Relaxed surfaces of LaZrN2 (R-3m)

Miller indices refer to the conventional cell with roughly a = 3.5 Å, c = 16.9 Å. A slab's termination, or an adsorbate's site, needn't be the most stable one. Unless it was free, the lattice is the bulk crystal's, which may come from another functional.

A (10-17) slab (14 La, 28 N and 14 Zr atoms), relaxed in r2SCAN+rVV10:
56
Lattice="6.7517 0 0 -1.6879 9.0073 0 0 0 29.0039" pbc="T T F"
La 5.061 8.459 7.769
N -0.118 7.048 8.572
N 3.498 7.054 8.582
Zr 1.685 5.728 8.965
Zr 5.066 5.536 9.104
N 3.33 4.143 9.194
N 0.055 4.166 9.266
La 1.701 2.276 9.581
La 5.034 2.188 9.674
N 0 0.3 10.162
N 3.38 0.399 10.414
Zr 0.027 7.918 10.673
Zr 3.362 7.894 10.687
N 1.692 6.35 10.938
N 5.061 6.309 11.038
La 0.014 4.432 11.747
La 3.361 4.418 11.73
N 1.677 2.556 12.24
N 5.073 2.558 12.245
Zr 3.369 1.044 12.575
Zr 0.006 1.065 12.572
N -0.009 8.539 12.821
N 3.389 8.537 12.829
La 1.692 6.652 13.574
La 5.06 6.661 13.581
N 0.001 4.784 14.298
N 3.375 4.769 14.289
Zr 1.693 3.244 14.51
Zr 5.059 3.248 14.494
N -0.001 1.707 14.706
N 3.376 1.723 14.715
La 0.003 8.838 15.423
La 3.371 8.847 15.43
N 1.675 6.962 16.174
N 5.073 6.96 16.183
Zr -0.006 5.427 16.432
Zr 3.383 5.447 16.429
N 1.679 3.933 16.759
N 5.075 3.936 16.764
La -0.014 2.06 17.257
La 3.391 2.074 17.274
N 1.691 0.183 17.966
N 5.06 0.141 18.066
Zr 1.702 7.605 18.317
Zr 5.037 7.581 18.33
N 3.372 6.093 18.59
N 0 6.192 18.842
La 1.718 4.303 19.33
La 5.05 4.216 19.423
N -0.055 2.326 19.738
N 3.421 2.349 19.81
Zr 1.686 0.956 19.9
Zr 5.067 0.764 20.039
N 1.566 8.445 20.422
N -1.57 8.451 20.432
La 0.002 7.04 21.235

A (0001) slab (6 La, 12 N and 6 Zr atoms), relaxed in r2SCAN+rVV10:
24
Lattice="3.3758 0 0 0 5.8471 0 0 0 33.2858" pbc="T T F"
La 0 0.216 8.102
N 1.688 5.021 9.449
N 0 1.842 9.645
Zr 0 3.859 10.672
Zr 1.688 1.007 10.862
N 1.688 2.961 11.892
N 0 5.787 11.968
La 0 1.958 13.719
La 1.688 4.86 13.679
N 1.688 0.977 15.439
N 0 3.9 15.442
Zr 0 0 16.643
Zr 1.688 2.924 16.643
N 0 1.947 17.844
N 1.688 4.87 17.847
La 1.688 0.987 19.607
La 0 3.89 19.567
N 0 0.06 21.318
N 1.688 2.886 21.394
Zr 1.688 4.84 22.424
Zr 0 1.988 22.614
N 0 4.006 23.641
N 1.688 0.826 23.837
La 0 5.631 25.184
